Relaxed crystal structures

Fe2O(AsO4) (I41/amd), relaxed in r2SCAN:
{"group": "I4_1/amd", "origin": 2, "cell": {"a": 5.526, "c": 12.669}, "sites": [["Fe", "8c", 0, 0, 0], ["As", "4b", 0, 0.25, 0.375], ["O", "4a", 0, 0.75, 0.125], ["O", "16h", 0, 0.0044, 0.6972]]}

Fe2O(AsO4) (I41md), relaxed in r2SCAN:
{"group": "I4_1md", "cell": {"a": 5.52, "c": 12.708}, "sites": [["Fe", "8b", 0, 0.2381, 0], ["As", "4a", 0, 0, 0.3805], ["O", "4a", 0, 0, 0.8765], ["O", "8b", 0, 0.244, 0.7015], ["O", "8b", 0, 0.2528, 0.3072]]}

FeTiSiO5 (C2/c), relaxed in r2SCAN:
{"group": "C2/c", "cell": {"a": 7.555, "b": 7.543, "c": 7.358, "beta": 120.07}, "sites": [["Ti", "4a", 0, 0, 0], ["Fe", "4d", 0.25, 0.25, 0.5], ["Si", "4e", 0, 0.6245, 0.25], ["O", "4e", 0, 0.0973, 0.25], ["O", "8f", 0.9688, 0.7504, 0.4104], ["O", "8f", 0.199, 0.4983, 0.3713]]}

FeVSiO5 (C2/c), relaxed in r2SCAN:
{"group": "C2/c", "cell": {"a": 7.482, "b": 7.596, "c": 7.299, "beta": 120.89}, "sites": [["V", "4a", 0, 0, 0], ["Fe", "4d", 0.25, 0.25, 0.5], ["Si", "4e", 0, 0.6266, 0.25], ["O", "4e", 0, 0.1122, 0.25], ["O", "8f", 0.9586, 0.7499, 0.4048], ["O", "8f", 0.2001, 0.4982, 0.3797]]}

Fe2O(AsO4) (Cc), relaxed in PBEsol:
{"group": "Cc", "cell": {"a": 7.74, "b": 7.705, "c": 7.342, "beta": 117.76}, "sites": [["Fe", "4a", 0, 0.0004, 0], ["Fe", "4a", 0.2062, 0.2271, 0.9472], ["As", "4a", 0.4984, 0.1111, 0.7463], ["O", "4a", 0.007, 0.0905, 0.7441], ["O", "4a", 0.0259, 0.2603, 0.0733], ["O", "4a", 0.1975, 0.4797, 0.8697], ["O", "4a", 0.2985, 0.018, 0.1249], ["O", "4a", 0.4535, 0.2385, 0.9096]]}

Fe2O(AsO4) (C2/m), relaxed in r2SCAN:
{"group": "C2/m", "cell": {"a": 9.528, "b": 6.336, "c": 7.856, "beta": 119.74}, "sites": [["Fe", "4e", 0.25, 0.25, 0], ["Fe", "4i", 0.0591, 0, 0.2196], ["As", "4i", 0.6131, 0, 0.2968], ["O", "4i", 0.1563, 0, 0.0596], ["O", "4i", 0.7038, 0, 0.1588], ["O", "4i", 0.7397, 0, 0.5367], ["O", "8j", 0.9879, 0.2861, 0.2361]]}
